Relaxed structures: Fm-3m Ag(100) on P-6m2 TaN(10-10)

1 cell of Ag(100) on 1 of TaN(10-10), with [01-1] along [0001]; the film is strained by +1.5% and −0.2% in the plane and −0.9% along its normal. The learned potential PET-MAD placed the film on the substrate, for up to three pairs of terminations. DFT then relaxed up to 6 Å on each side of the interface, with the rest of the substrate held and the rest of the film rigid, and the same atoms of each slab alone.

The interface (6 Ag, 5 N and 5 Ta atoms), relaxed in r2SCAN+rVV10:
16
Lattice="2.8808 0 0 0 2.9305 0 0 0 38.4" pbc="T T F"
Ta 0.001 0.002 7.636
N 1.439 1.467 8.471
Ta 0.002 1.465 10.155
N 1.438 2.929 11.005
Ta 0 0 12.688
N 1.44 1.465 13.534
Ta 2.88 1.466 15.23
N 1.441 0.001 16.072
Ta 0 0 17.785
N 1.441 1.466 18.425
Ag 1.44 1.484 20.709
Ag 0.001 0.018 22.699
Ag 1.442 1.483 24.74
Ag 0.003 0.017 26.779
Ag 1.441 1.481 28.81
Ag 2.88 0.017 30.797

The slab of P-6m2 TaN(10-10) alone (5 N and 5 Ta atoms), relaxed in r2SCAN+rVV10:
10
Lattice="2.8808 0 0 0 2.9305 0 0 0 24" pbc="T T F"
Ta 0.001 0.002 6.595
N 1.439 1.467 7.43
Ta 0.002 1.465 9.114
N 1.438 2.929 9.964
Ta 0 0 11.647
N 1.44 1.465 12.493
Ta 0 1.465 14.194
N 1.44 0 15.033
Ta 0 0 16.791
N 1.44 1.465 17.392

The strained slab of Fm-3m Ag(100) alone (6 Ag atoms), relaxed in r2SCAN+rVV10:
6
Lattice="2.8808 0 0 0 2.9305 0 0 0 24" pbc="T T F"
Ag 1.445 1.484 6.973
Ag 0.005 0.018 8.944
Ag 1.446 1.483 10.965
Ag 0.007 0.018 13.01
Ag 1.444 1.481 15.04
Ag 0.003 0.018 17.028
